Relaxed structures from a DFT study of the intrinsic stacking fault on (111) in a random zinc-blende Cd0.5Zn0.5Te alloy

They can include metastable forms and reference structures, such as a clean host or a free molecule. Learned potentials proposed many of the starting structures, and made any amorphous part.

The alloy (36 Cd, 72 Te and 36 Zn atoms), relaxed in r2SCAN:
144
Lattice="13.4351 -7.7568 0 0 15.5135 0 0 -2.5856 21.9654" pbc="T T T"
Zn 2.152 1.205 0.433
Cd 6.658 1.25 0.409
Zn 11.278 1.352 0.441
Cd 4.486 5.186 0.404
Cd 9.034 5.204 0.388
Zn 13.402 5.19 0.416
Zn 11.23 -6.505 0.498
Cd 8.964 -2.578 0.514
Cd 13.432 -2.587 0.479
Cd 6.697 9.043 0.509
Zn 2.261 9.121 0.484
Zn 4.377 12.915 0.462
Te 4.447 -2.735 3.122
Te 11.199 1.183 3.102
Te 2.101 1.345 3.102
Te 13.251 5.248 3.066
Te 2.392 9.1 3.136
Te 11.176 -6.431 3.19
Te 6.674 1.252 3.217
Te 4.64 5.242 3.213
Te 8.935 5.35 3.226
Te 9.067 -2.679 3.323
Te 13.375 -2.64 3.3
Te 6.754 9.065 3.354
Zn 11.152 6.56 4.026
Cd 0.024 10.355 4.038
Zn 8.988 -5.203 4.145
Zn 13.385 -5.186 4.081
Cd 2.183 -1.322 4.076
Zn 11.215 -1.315 4.067
Cd 8.966 2.65 4.073
Cd 2.281 6.464 4.143
Cd 6.701 -1.399 4.161
Cd 4.405 2.604 4.186
Zn 6.738 6.53 4.179
Zn 4.528 10.316 4.155
Te 11.211 -1.209 6.705
Te 11.21 6.54 6.673
Te 8.866 -5.104 6.804
Te 0.16 2.64 6.753
Te 6.57 6.4 6.836
Te 2.373 -1.403 6.906
Te 8.795 2.696 6.893
Te 4.464 10.28 6.858
Te 0.125 10.426 6.861
Te 6.57 -1.421 6.974
Te 4.469 2.54 7.019
Te 2.388 6.394 6.961
Cd 11.248 -3.847 7.721
Cd 8.881 0.006 7.713
Cd 11.186 3.932 7.741
Cd 8.885 7.738 7.726
Zn 6.643 -3.97 7.758
Cd 0.08 -0.002 7.763
Zn 4.464 -0.024 7.777
Zn 2.293 3.871 7.794
Zn 6.625 3.918 7.816
Cd 0.072 7.764 7.79
Zn 4.495 7.766 7.813
Zn 2.316 11.595 7.793
Te 6.731 -4.073 10.427
Te 4.486 -0.021 10.408
Te 8.988 0.022 10.513
Te 2.261 3.984 10.462
Te 6.703 4.044 10.488
Te 4.464 7.781 10.504
Te 2.104 11.514 10.46
Te 11.39 -3.823 10.554
Te 0.028 -0.145 10.581
Te 11.133 4.018 10.562
Te 0.092 7.709 10.607
Te 8.842 7.695 10.553
Zn 4.46 5.23 11.331
Cd 11.172 -6.502 11.446
Cd 4.442 -2.673 11.361
Cd 8.971 -2.634 11.432
Cd 6.706 1.372 11.443
Zn 13.4 5.089 11.404
Zn 2.25 9.015 11.398
Zn 6.681 8.968 11.408
Cd 2.269 1.337 11.486
Cd 11.247 1.36 11.512
Zn 0.119 5.204 11.471
Zn 8.922 5.207 11.461
Te 4.426 5.076 14.005
Te 13.3 5.065 14.069
Te 0.152 5.238 14.148
Te 9.043 5.172 14.141
Te 2.137 9.021 14.074
Te 6.805 8.997 14.082
Te 4.433 -2.455 14.185
Te 11.089 -6.507 14.259
Te 8.974 -2.421 14.257
Te 6.739 1.202 14.274
Te 11.182 1.319 14.333
Te 2.365 1.355 14.317
Zn 13.421 0.018 15.044
Cd 4.456 7.707 15.009
Zn 8.93 7.679 15.039
Cd 6.7 -3.86 15.116
Cd 11.264 -3.822 15.1
Cd 0.019 -0.061 15.069
Zn 2.295 3.919 15.07
Zn 11.178 3.872 15.142
Cd 2.188 11.644 15.137
Zn 4.535 0.013 15.165
Zn 8.976 0.075 15.153
Cd 6.727 3.89 15.154
Te 13.316 0.102 17.715
Te 2.373 3.926 17.745
Te 8.893 7.586 17.708
Te 4.651 -0.077 17.833
Te 8.98 0.185 17.815
Te 11.198 3.905 17.849
Te 4.416 7.627 17.834
Te 11.226 -3.898 17.91
Te 6.577 -3.826 17.941
Te 0.039 -0.174 17.889
Te 6.729 3.896 17.994
Te 2.202 11.759 17.961
Cd 11.156 -6.59 18.726
Cd 2.324 1.262 18.718
Zn 6.752 1.325 18.705
Zn 11.192 1.367 18.712
Zn 8.987 5.137 18.743
Zn 4.416 -2.558 18.829
Cd 8.934 -2.486 18.753
Zn 13.381 5.123 18.841
Cd 0.087 5.248 18.785
Zn 4.502 5.155 18.759
Cd 6.687 8.995 18.775
Cd 2.19 9.063 18.814
Te 6.755 1.291 21.345
Te 11.328 1.248 21.4
Te 4.353 5.255 21.412
Te 9.06 5.28 21.409
Te 11.186 -6.615 21.543
Te 4.315 -2.671 21.502
Te 2.236 1.13 21.537
Te 13.384 5.132 21.517
Te 9.105 -2.503 21.565
Te 0.064 5.293 21.613
Te 2.182 9.068 21.64
Te 6.581 9.138 21.583

The alloy (36 Cd, 72 Te and 36 Zn atoms), relaxed in r2SCAN:
144
Lattice="13.4351 -7.7568 0 0 15.5135 0 2.2392 1.2928 21.9629" pbc="T T T"
Zn 2.152 1.206 0.433
Cd 6.673 1.247 0.416
Zn 11.278 1.344 0.445
Cd 4.493 5.173 0.416
Cd 9.021 5.199 0.385
Zn 13.399 5.194 0.416
Cd 8.963 -2.563 0.52
Cd 13.444 -2.577 0.488
Cd 6.687 9.042 0.494
Zn 11.227 9.005 0.504
Zn 2.255 9.118 0.484
Zn 4.375 12.922 0.451
Te 11.195 1.179 3.105
Te 2.102 1.341 3.1
Te 13.245 5.244 3.068
Te 2.384 9.096 3.137
Te 4.448 12.779 3.114
Te 6.68 1.254 3.225
Te 4.64 5.235 3.224
Te 8.925 5.336 3.221
Te 11.177 9.079 3.194
Te 9.07 -2.677 3.33
Te 13.372 -2.639 3.306
Te 6.744 9.063 3.34
Cd 13.453 2.596 4.046
Zn 11.137 6.553 4.013
Zn 13.393 -5.185 4.081
Zn 11.216 -1.309 4.082
Cd 8.971 2.644 4.104
Cd 2.279 6.461 4.145
Zn 4.521 10.316 4.148
Zn 8.979 10.304 4.13
Cd 2.183 14.185 4.067
Cd 6.7 -1.399 4.161
Cd 4.403 2.596 4.194
Zn 6.74 6.534 4.175
Te 11.224 -1.194 6.722
Te 11.188 6.533 6.657
Te 13.62 -5.108 6.751
Te 6.583 6.414 6.83
Te 8.853 10.402 6.788
Te 8.81 2.693 6.926
Te 13.552 2.666 6.872
Te 4.456 10.284 6.852
Te 2.38 14.107 6.896
Te 6.58 -1.415 6.976
Te 4.473 2.536 7.03
Te 2.384 6.393 6.963
Cd 11.243 -3.858 7.656
Cd 13.503 7.746 7.695
Zn 6.637 11.548 7.746
Zn 4.469 -0.034 7.787
Cd 8.889 -0.002 7.755
Cd 13.521 0.013 7.839
Zn 2.316 3.882 7.833
Zn 6.626 3.932 7.796
Cd 11.198 3.948 7.779
Cd 8.893 7.747 7.762
Zn 4.493 7.763 7.788
Zn 2.305 11.597 7.794
Te 4.48 -0.044 10.418
Te 6.724 11.439 10.411
Te 11.385 -3.853 10.482
Te 2.293 4.004 10.512
Te 6.701 4.075 10.463
Te 13.425 7.59 10.505
Te 4.461 7.773 10.473
Te 2.084 11.518 10.466
Te 8.991 -0.002 10.561
Te 11.156 4.047 10.602
Te 8.862 7.709 10.592
Te 13.563 -0.044 10.661
Cd 8.991 -2.687 11.424
Zn 13.511 -2.586 11.438
Cd 2.213 1.309 11.389
Cd 6.695 1.405 11.376
Zn 4.502 5.262 11.413
Zn 2.304 9.037 11.431
Zn 6.659 8.96 11.366
Cd 4.431 12.81 11.377
Cd 11.26 1.373 11.496
Zn 13.423 5.13 11.476
Zn 8.913 5.205 11.472
Cd 11.209 9.021 11.481
Te 6.659 8.952 14.029
Te 13.342 -2.642 14.097
Te 8.969 5.069 14.145
Te 4.59 5.24 14.116
Te 2.389 9.125 14.113
Te 2.087 1.208 14.203
Te 6.653 1.435 14.199
Te 13.431 5.187 14.167
Te 4.363 12.887 14.206
Te 9.058 -2.656 14.252
Te 11.227 1.467 14.309
Te 11.293 9.042 14.303
Cd 13.526 0.013 15.047
Zn 4.517 7.767 15.017
Zn 2.177 11.642 15.049
Zn 11.232 -3.94 15.097
Cd 8.93 0.05 15.134
Cd 2.266 3.883 15.05
Zn 6.75 3.924 15.093
Zn 11.227 3.99 15.092
Cd 6.687 11.559 15.084
Cd 4.424 0.022 15.182
Cd 8.942 7.719 15.151
Zn 13.42 7.692 15.177
Te 4.602 7.79 17.702
Te 2.087 11.728 17.715
Te 11.17 -4.032 17.754
Te 6.881 3.827 17.776
Te 11.213 4.092 17.767
Te 13.46 -0.031 17.865
Te 2.285 3.726 17.87
Te 13.444 7.757 17.874
Te 6.654 11.498 17.897
Te 4.449 0.128 17.999
Te 8.815 0.072 17.959
Te 8.961 7.772 17.992
Cd 11.188 1.419 18.713
Cd 4.569 5.147 18.72
Zn 8.98 5.204 18.686
Zn 13.415 5.231 18.738
Zn 11.231 9.009 18.74
Cd 13.427 -2.692 18.769
Cd 8.94 -2.627 18.778
Zn 2.187 1.259 18.83
Zn 6.659 1.353 18.827
Zn 6.723 9.008 18.76
Cd 2.316 9.106 18.76
Cd 4.402 12.934 18.814
Te 8.991 5.158 21.327
Te 13.56 5.12 21.414
Te 6.581 9.116 21.414
Te 11.296 9.155 21.409
Te 6.559 1.222 21.501
Te 11.352 1.38 21.535
Te 4.478 5.01 21.535
Te 15.62 9.016 21.512
Te 13.432 -2.73 21.572
Te 8.824 -2.491 21.587
Te 2.301 9.171 21.594
Te 4.415 12.946 21.643

The alloy (36 Cd, 72 Te and 36 Zn atoms), relaxed in r2SCAN:
144
Lattice="13.4351 -7.7568 0 0 15.5135 0 -2.2392 1.2928 21.9598" pbc="T T T"
Zn 2.147 1.2 0.437
Cd 6.658 1.255 0.42
Zn 11.282 1.349 0.445
Cd 4.495 5.18 0.408
Cd 9.022 5.197 0.396
Zn -0.04 12.951 0.417
Cd 8.959 -2.564 0.513
Cd 0 5.183 0.478
Cd 6.694 9.049 0.507
Zn 11.229 9.003 0.503
Zn 2.257 9.117 0.479
Zn 4.378 12.925 0.459
Te 11.204 1.18 3.107
Te 2.101 1.338 3.106
Te 2.387 9.098 3.132
Te 4.453 12.779 3.122
Te -0.185 13.002 3.07
Te 11.18 -6.438 3.194
Te 6.678 1.253 3.228
Te 4.644 5.229 3.216
Te 8.932 5.337 3.23
Te 9.065 -2.678 3.323
Te -0.06 5.119 3.301
Te 6.753 9.064 3.352
Zn 11.146 6.552 4.024
Zn 11.212 -1.316 4.072
Zn -0.047 2.573 4.08
Cd 8.973 2.639 4.096
Cd 2.287 6.461 4.134
Zn 4.523 10.313 4.148
Zn 8.991 10.308 4.137
Cd 0.024 10.356 4.051
Cd 2.188 14.184 4.078
Cd 6.703 -1.397 4.172
Cd 4.403 2.594 4.199
Zn 6.738 6.53 4.17
Te 11.202 -1.205 6.712
Te 11.195 6.533 6.668
Te 8.871 -5.101 6.795
Te 0.169 2.65 6.752
Te 6.57 6.404 6.823
Te 8.798 2.689 6.918
Te 4.452 10.277 6.851
Te 0.115 10.435 6.876
Te 2.379 14.109 6.909
Te 6.576 -1.417 6.987
Te 4.468 2.533 7.034
Te 2.395 6.403 6.952
Cd 11.254 -3.845 7.717
Cd 0.072 -0.004 7.72
Cd 8.878 7.744 7.724
Zn 6.637 11.536 7.728
Zn 4.468 -0.035 7.807
Cd 8.884 0.002 7.767
Zn 2.304 3.889 7.798
Zn 6.622 3.927 7.804
Cd 11.18 3.94 7.778
Cd 0.074 7.761 7.776
Zn 4.504 7.765 7.814
Zn 2.312 11.598 7.806
Te 4.487 -0.043 10.443
Te 6.724 11.417 10.389
Te 2.282 4.017 10.469
Te 6.699 4.069 10.472
Te 8.83 7.702 10.549
Te 4.481 7.772 10.507
Te 2.102 11.514 10.477
Te 0.006 15.358 10.532
Te 11.408 -3.83 10.552
Te 8.992 0.003 10.571
Te 11.121 4.03 10.602
Te 0.104 7.696 10.591
Cd 8.961 -2.691 11.407
Cd 2.232 1.348 11.392
Cd 6.702 1.407 11.416
Zn 4.48 5.238 11.394
Zn 2.266 8.997 11.368
Zn 6.681 8.973 11.431
Cd 11.17 9.003 11.424
Cd 4.463 12.802 11.391
Zn -0.034 12.863 11.424
Cd 11.277 1.357 11.508
Zn 0.127 5.202 11.493
Zn 8.896 5.229 11.486
Te 2.21 8.956 14.036
Te 4.502 5.08 14.089
Te 6.803 9.047 14.117
Te -0.104 12.878 14.094
Te 4.589 -2.641 14.22
Te 8.849 -2.649 14.228
Te 2.19 1.43 14.209
Te 6.737 1.481 14.242
Te 0.135 5.229 14.176
Te 8.931 5.198 14.17
Te 11.043 8.958 14.233
Te 11.343 1.365 14.326
Cd 11.238 -3.885 15.086
Cd 8.987 0.027 15.107
Cd 4.472 0.054 15.133
Zn 2.307 3.923 15.094
Zn 11.145 3.932 15.056
Zn 6.731 3.99 15.077
Cd 4.508 7.725 15.12
Zn 8.897 7.712 15.136
Zn 0.088 7.761 15.067
Zn 6.721 11.531 15.08
Cd 2.214 11.578 15.052
Cd -0.041 15.501 15.154
Te 11.053 4.008 17.721
Te 0.141 7.783 17.744
Te 6.67 11.453 17.737
Te 2.42 3.821 17.776
Te 6.735 4.086 17.753
Te 8.945 7.77 17.843
Te 11.246 -4.03 17.901
Te 8.961 -0.026 17.917
Te 2.164 11.501 17.869
Te -0.027 0.126 17.976
Te 4.343 0.064 17.955
Te 4.493 7.769 17.964
Cd 6.692 1.43 18.741
Cd 11.274 1.369 18.741
Cd 0.11 5.134 18.737
Zn 4.512 5.205 18.679
Zn 8.929 5.249 18.724
Cd 8.924 -2.71 18.755
Zn 2.184 1.344 18.816
Zn 2.265 9.016 18.756
Zn 6.745 8.999 18.75
Zn 11.138 9.005 18.815
Cd -0.063 12.948 18.829
Cd 4.451 12.874 18.766
Te 4.515 5.164 21.321
Te 9.079 5.125 21.405
Te 2.116 9.125 21.41
Te 6.816 9.152 21.414
Te 2.076 1.22 21.493
Te 0 5.007 21.548
Te 11.139 9.011 21.502
Te 8.946 -2.734 21.564
Te 4.341 -2.491 21.576
Te 6.865 1.39 21.556
Te -2.177 9.176 21.583
Te -0.061 12.949 21.65

The alloy (36 Cd, 72 Te and 36 Zn atoms), relaxed in r2SCAN:
144
Lattice="13.4351 -7.7568 0 0 15.5135 0 2.2392 1.2928 21.9654" pbc="T T T"
Zn 2.172 1.21 0.447
Cd 6.667 1.258 0.376
Cd 4.484 5.185 0.391
Cd 9.02 5.204 0.443
Zn 13.4 5.198 0.415
Cd 8.972 -2.576 0.48
Cd 13.452 -2.572 0.527
Zn 11.261 1.337 0.465
Cd 6.706 9.047 0.526
Zn 11.24 9.002 0.469
Zn 2.249 9.115 0.457
Zn 4.381 12.927 0.469
Te 11.19 1.174 3.12
Te 2.113 1.342 3.109
Te 13.251 5.253 3.068
Te 2.384 9.099 3.115
Te 4.452 12.786 3.128
Te 6.682 1.256 3.191
Te 4.64 5.243 3.206
Te 11.183 9.078 3.169
Te 9.075 -2.681 3.298
Te 13.381 -2.636 3.336
Te 8.929 5.34 3.269
Te 6.751 9.066 3.362
Cd 13.457 2.599 4.029
Zn 11.152 6.564 4.027
Zn 13.391 -5.194 4.077
Cd 6.718 -1.391 4.143
Zn 11.207 -1.319 4.087
Cd 8.96 2.634 4.114
Zn 4.515 10.316 4.144
Zn 8.996 10.309 4.124
Cd 2.185 14.189 4.086
Cd 4.419 2.605 4.181
Cd 2.293 6.475 4.15
Zn 6.728 6.535 4.19
Te 13.608 -5.12 6.748
Te 11.198 -1.208 6.727
Te 11.205 6.543 6.672
Te 6.562 6.414 6.847
Te 8.867 10.403 6.78
Te 8.791 2.682 6.937
Te 13.551 2.672 6.854
Te 4.447 10.277 6.851
Te 2.375 14.11 6.916
Te 6.585 -1.413 6.956
Te 4.479 2.542 7.013
Te 2.385 6.411 6.966
Cd 11.249 -3.862 7.694
Cd 8.886 7.742 7.737
Zn 6.638 11.545 7.705
Zn 4.479 -0.027 7.768
Cd 8.881 -0.007 7.792
Cd 13.498 0.016 7.799
Zn 2.309 3.884 7.779
Zn 6.62 3.935 7.823
Cd 11.187 3.939 7.751
Zn 4.487 7.771 7.839
Cd 13.51 7.752 7.756
Zn 2.303 11.593 7.798
Te 4.512 -0.028 10.397
Te 2.285 4.011 10.445
Te 6.723 11.433 10.362
Te 11.395 -3.857 10.524
Te 6.694 4.082 10.495
Te 4.457 7.786 10.539
Te 2.085 11.51 10.471
Te 8.98 -0.02 10.599
Te 13.519 -0.038 10.618
Te 11.147 4.027 10.573
Te 13.448 7.611 10.572
Te 8.851 7.694 10.564
Cd 4.443 12.819 11.322
Cd 8.968 -2.72 11.424
Zn 13.543 -2.565 11.412
Cd 2.266 1.346 11.377
Cd 6.704 1.417 11.423
Zn 13.407 5.11 11.441
Zn 4.462 5.245 11.408
Zn 2.243 9.019 11.432
Zn 6.687 8.985 11.379
Cd 11.241 1.373 11.529
Zn 8.932 5.202 11.471
Cd 11.173 9.005 11.484
Te 6.813 9.086 14.036
Te 13.541 -2.56 14.063
Te 4.387 5.145 14.1
Te 9.043 5.124 14.143
Te 13.335 5.119 14.112
Te 2.108 9.015 14.108
Te 4.463 12.937 14.132
Te 8.961 -2.776 14.245
Te 2.385 1.355 14.186
Te 6.73 1.487 14.25
Te 11.147 1.434 14.344
Te 11.12 8.924 14.302
Zn 2.239 6.482 14.972
Cd 6.718 6.458 15.046
Cd 4.464 10.28 15.042
Cd 13.453 -5.192 15.099
Cd 11.223 -1.299 15.052
Cd 6.739 -1.223 15.084
Zn 4.494 2.645 15.121
Zn 13.416 2.63 15.061
Zn 11.19 6.383 15.114
Zn 8.956 10.227 15.139
Cd 2.168 14.224 15.124
Zn 8.925 2.673 15.159
Te 2.268 6.481 17.646
Te 13.485 2.762 17.726
Te 4.408 2.453 17.799
Te 8.779 2.693 17.834
Te 11.207 6.42 17.821
Te 9.002 10.183 17.819
Te 13.432 -5.345 17.916
Te 11.212 -1.281 17.867
Te 6.711 -1.143 17.899
Te 6.828 6.528 17.883
Te 4.658 10.31 17.856
Te 2.114 14.267 17.95
Cd 13.497 -2.655 18.745
Cd 11.179 1.421 18.687
Cd 4.512 5.129 18.714
Zn 8.989 5.21 18.682
Zn 11.207 8.955 18.734
Cd 8.93 -2.656 18.77
Zn 2.215 1.262 18.818
Zn 6.633 1.348 18.783
Zn 13.396 5.204 18.775
Zn 6.792 9.033 18.762
Cd 2.277 9.091 18.759
Cd 4.457 12.959 18.832
Te 9.003 5.187 21.332
Te 6.609 9.141 21.416
Te 11.29 9.139 21.413
Te 6.555 1.213 21.473
Te 2.218 1.264 21.506
Te 11.349 1.377 21.514
Te 4.465 5.007 21.537
Te 13.545 5.117 21.456
Te 13.465 -2.723 21.557
Te 8.816 -2.497 21.585
Te 2.278 9.163 21.599
Te 4.423 12.955 21.66

The alloy (36 Cd, 72 Te and 36 Zn atoms), relaxed in r2SCAN:
144
Lattice="13.4351 -7.7568 0 0 15.5135 0 -2.2392 1.2928 21.9593" pbc="T T T"
Zn 2.16 1.188 0.428
Cd 6.664 1.269 0.397
Cd 4.488 5.206 0.427
Cd 9.014 5.192 0.422
Zn -0.029 12.955 0.42
Cd 8.972 -2.576 0.494
Zn 11.266 1.347 0.465
Cd 0.009 5.183 0.489
Cd 6.677 9.037 0.504
Zn 11.248 8.993 0.505
Zn 2.249 9.122 0.452
Zn 4.37 12.916 0.476
Te 11.189 1.176 3.121
Te 2.102 1.331 3.099
Te 2.389 9.099 3.107
Te 4.441 12.78 3.134
Te -0.179 13.007 3.071
Te 11.186 -6.439 3.191
Te 6.68 1.258 3.207
Te 4.641 5.245 3.23
Te 9.071 -2.68 3.308
Te -0.063 5.119 3.313
Te 8.929 5.335 3.256
Te 6.745 9.061 3.35
Zn 11.151 6.554 4.027
Cd 0.025 10.352 4.026
Cd 6.708 -1.394 4.145
Zn 11.208 -1.318 4.087
Zn -0.041 2.568 4.079
Cd 8.963 2.636 4.122
Cd 2.278 6.474 4.138
Zn 4.517 10.311 4.149
Zn 8.988 10.306 4.12
Cd 2.183 14.189 4.102
Cd 4.404 2.596 4.179
Zn 6.738 6.535 4.194
Te 11.199 -1.204 6.728
Te 0.178 2.636 6.75
Te 11.209 6.54 6.672
Te 8.871 -5.107 6.777
Te 6.571 6.409 6.848
Te 8.797 2.682 6.943
Te 4.45 10.277 6.853
Te 0.123 10.425 6.852
Te 2.382 14.111 6.929
Te 6.585 -1.416 6.961
Te 4.477 2.537 7.014
Te 2.389 6.409 6.955
Cd 11.255 -3.858 7.691
Cd 8.891 7.746 7.73
Zn 6.642 11.542 7.71
Cd 0.077 -0.007 7.76
Zn 4.485 -0.027 7.788
Cd 8.878 -0.007 7.797
Zn 2.311 3.887 7.78
Zn 6.619 3.927 7.821
Cd 11.197 3.937 7.751
Cd 0.071 7.766 7.796
Zn 4.493 7.769 7.827
Zn 2.304 11.591 7.804
Te 4.514 -0.03 10.419
Te 2.285 4.017 10.445
Te 6.727 11.431 10.367
Te 11.406 -3.845 10.523
Te 6.686 4.073 10.493
Te 4.459 7.787 10.524
Te 2.079 11.509 10.477
Te 8.963 -0.012 10.606
Te 11.145 4.031 10.571
Te 0.09 7.713 10.613
Te 8.847 7.708 10.555
Te 0.016 15.361 10.578
Cd 4.444 12.807 11.325
Cd 8.976 -2.715 11.417
Cd 2.263 1.353 11.375
Zn 0.117 5.195 11.437
Zn 8.92 5.213 11.437
Zn 4.462 5.254 11.401
Zn 2.251 9.014 11.421
Zn 6.68 8.984 11.386
Cd 6.694 1.421 11.476
Cd 11.245 1.367 11.497
Cd 11.178 9.013 11.462
Zn -0.034 12.861 11.465
Te 6.801 9.074 14.048
Te 9.027 5.145 14.101
Te 0.129 5.205 14.095
Te 4.392 5.174 14.091
Te 2.13 9.003 14.094
Te -0.11 12.862 14.141
Te 4.475 12.907 14.137
Te 8.982 -2.778 14.237
Te 2.383 1.382 14.183
Te 11.167 1.426 14.31
Te 6.723 1.5 14.307
Te 11.129 8.936 14.276
Zn 2.261 6.496 15.019
Cd 11.235 -1.292 15.063
Cd 6.752 -1.239 15.071
Cd 0.012 2.568 15.127
Zn 4.469 2.701 15.135
Zn 8.971 2.7 15.098
Zn 11.159 6.399 15.083
Cd 6.723 6.452 15.091
Zn 8.956 10.217 15.107
Zn 0.006 10.346 15.054
Cd 4.464 10.261 15.099
Cd 2.181 14.234 15.062
Te 2.358 6.532 17.716
Te 0.193 10.327 17.715
Te 4.29 2.7 17.815
Te 8.977 2.775 17.755
Te 11.078 6.481 17.779
Te 8.935 10.138 17.779
Te 6.726 -1.264 17.882
Te 11.231 -1.285 17.88
Te 2.223 -1.15 17.878
Te -0.076 2.438 17.947
Te 6.724 6.445 17.937
Te 4.541 10.192 17.929
Cd 8.974 -2.721 18.745
Cd 6.674 1.435 18.712
Cd 11.257 1.403 18.749
Zn 4.476 5.22 18.668
Zn 2.29 9.016 18.698
Zn 2.171 1.323 18.807
Cd 0.112 5.142 18.757
Zn 8.949 5.221 18.763
Zn 6.757 8.976 18.784
Zn 11.127 8.966 18.768
Cd -0.04 12.95 18.785
Cd 4.441 12.887 18.789
Te 4.496 5.191 21.32
Te 9.08 5.125 21.444
Te 2.104 9.13 21.364
Te 6.821 9.148 21.446
Te 2.089 1.2 21.49
Te 6.866 1.383 21.532
Te 11.152 9.004 21.472
Te 8.969 -2.747 21.559
Te 4.333 -2.493 21.601
Te 0.011 5.005 21.572
Te -2.198 9.178 21.592
Te -0.061 12.954 21.619

The alloy (36 Cd, 72 Te and 36 Zn atoms), relaxed in r2SCAN:
144
Lattice="13.4351 -7.7568 0 0 15.5135 0 0 -2.5856 21.9608" pbc="T T T"
Zn 2.15 1.196 0.445
Cd 6.665 1.271 0.376
Cd 4.486 5.222 0.415
Cd 9.028 5.219 0.438
Zn 13.403 5.201 0.416
Zn 11.235 -6.507 0.486
Cd 8.975 -2.594 0.521
Zn 11.263 1.353 0.455
Cd 0.001 5.167 0.482
Cd 6.687 9.049 0.491
Zn 2.257 9.135 0.473
Zn 4.366 12.906 0.478
Te 4.441 -2.738 3.134
Te 11.187 1.179 3.115
Te 2.099 1.335 3.111
Te 13.256 5.254 3.067
Te 2.391 9.102 3.123
Te 11.182 -6.433 3.177
Te 6.678 1.26 3.193
Te 4.641 5.253 3.222
Te 9.071 -2.684 3.327
Te 13.37 -2.641 3.307
Te 8.933 5.347 3.266
Te 6.748 9.064 3.341
Zn 11.157 6.565 4.03
Cd 0.021 10.356 4.022
Zn 8.989 -5.215 4.128
Zn 13.387 -5.187 4.084
Cd 6.704 -1.388 4.14
Cd 2.184 -1.325 4.101
Zn 11.212 -1.315 4.084
Cd 8.959 2.64 4.108
Cd 2.276 6.469 4.141
Cd 4.408 2.605 4.169
Zn 6.735 6.543 4.196
Zn 4.523 10.31 4.154
Te 11.205 -1.206 6.724
Te 11.212 6.555 6.677
Te 8.871 -5.115 6.783
Te 0.17 2.639 6.754
Te 0.121 10.432 6.846
Te 2.379 -1.399 6.929
Te 8.796 2.689 6.928
Te 6.569 6.417 6.853
Te 4.454 10.278 6.854
Te 6.579 -1.415 6.956
Te 4.476 2.545 7.004
Te 2.388 6.404 6.959
Zn 6.647 -3.972 7.71
Cd 11.248 -3.858 7.703
Cd 11.193 3.946 7.738
Cd 0.081 0.001 7.777
Zn 4.482 -0.016 7.776
Cd 8.878 -0.003 7.765
Zn 2.307 3.879 7.785
Zn 6.62 3.93 7.815
Cd 8.89 7.742 7.754
Cd 0.073 7.775 7.787
Zn 4.487 7.771 7.834
Zn 2.306 11.59 7.796
Te 6.738 -4.093 10.366
Te 4.516 -0.013 10.406
Te 11.393 -3.861 10.536
Te 2.28 3.994 10.451
Te 6.69 4.063 10.487
Te 4.451 7.787 10.533
Te 2.091 11.499 10.468
Te 0.03 -0.149 10.596
Te 8.979 -0.013 10.572
Te 11.152 4.036 10.558
Te 0.094 7.715 10.604
Te 8.848 7.692 10.581
Cd 4.456 -2.692 11.276
Cd 8.97 -2.698 11.421
Cd 2.278 1.341 11.442
Zn 13.418 5.096 11.442
Zn 0.109 5.194 11.41
Zn 4.46 5.244 11.376
Zn 2.24 9.014 11.449
Zn 6.676 8.974 11.399
Cd 11.181 -6.518 11.495
Cd 6.718 1.407 11.459
Cd 11.248 1.375 11.476
Zn 8.923 5.189 11.454
Te 4.49 -2.571 14.083
Te 9.034 5.097 14.123
Te 13.352 5.082 14.113
Te 0.12 5.218 14.062
Te 4.395 5.156 14.058
Te 2.1 9.01 14.131
Te 6.789 9.073 14.06
Te 8.966 -2.733 14.241
Te 11.129 -6.601 14.313
Te 2.411 1.35 14.257
Te 11.158 1.428 14.287
Te 6.761 1.467 14.29
Zn 2.268 6.477 14.986
Cd 4.443 10.313 15.046
Zn 8.951 -5.259 15.068
Cd 2.195 -1.336 15.112
Cd 11.243 -1.277 15.058
Cd 0.019 2.59 15.089
Zn 13.389 2.597 15.105
Zn 4.541 2.694 15.114
Zn 11.19 6.339 15.057
Cd 6.723 6.429 15.056
Cd 6.722 -1.244 15.158
Zn 8.977 2.654 15.172
Te 8.936 -5.17 17.718
Te 11.192 6.258 17.744
Te 2.415 6.447 17.666
Te 13.329 2.627 17.794
Te 4.591 2.676 17.789
Te 2.156 -1.45 17.938
Te 11.217 -1.126 17.877
Te 0.01 2.618 17.9
Te 8.961 2.582 17.857
Te 6.774 6.33 17.896
Te 4.463 10.482 17.863
Te 6.519 -1.197 17.983
Cd 11.168 -6.594 18.695
Cd 8.915 -2.526 18.735
Cd 2.322 1.257 18.745
Zn 6.731 1.368 18.694
Zn 11.18 1.368 18.749
Zn 8.998 5.106 18.739
Zn 4.52 5.177 18.7
Zn 4.377 -2.577 18.848
Zn 13.367 5.102 18.79
Cd 0.089 5.29 18.805
Cd 6.688 9.016 18.774
Cd 2.205 9.06 18.769
Te 6.754 1.334 21.344
Te 11.313 1.26 21.439
Te 4.342 5.275 21.367
Te 9.058 5.277 21.411
Te 11.197 -6.619 21.52
Te 4.311 -2.684 21.52
Te 13.385 5.134 21.483
Te 9.107 -2.523 21.552
Te 2.251 1.126 21.568
Te 0.055 5.3 21.633
Te 2.175 9.075 21.61
Te 6.577 9.154 21.585
